Relaxed crystal structures

Ba5Ga6O14 (Cmc21), relaxed in r2SCANh:
{"group": "Cmc2_1", "cell": {"a": 12.058, "b": 11.695, "c": 11.427}, "sites": [["Ba", "4a", 0, 0.0115, 0], ["Ba", "8b", 0.1433, 0.3344, 0.0406], ["Ba", "8b", 0.1539, 0.3655, 0.471], ["Ga", "4a", 0, 0.1989, 0.2799], ["Ga", "4a", 0, 0.4925, 0.7589], ["Ga", "8b", 0.1366, 0.1543, 0.7361], ["Ga", "8b", 0.2415, 0.0961, 0.2574], ["O", "4a", 0, 0.1608, 0.666], ["O", "4a", 0, 0.1937, 0.1238], ["O", "4a", 0, 0.3549, 0.3135], ["O", "4a", 0, 0.4942, 0.6], ["O", "8b", 0.128, 0.4428, 0.8365], ["O", "8b", 0.127, 0.1435, 0.3564], ["O", "8b", 0.1506, 0.151, 0.8932], ["O", "8b", 0.2058, 0.0261, 0.6621], ["O", "8b", 0.2182, 0.2763, 0.6712]]}
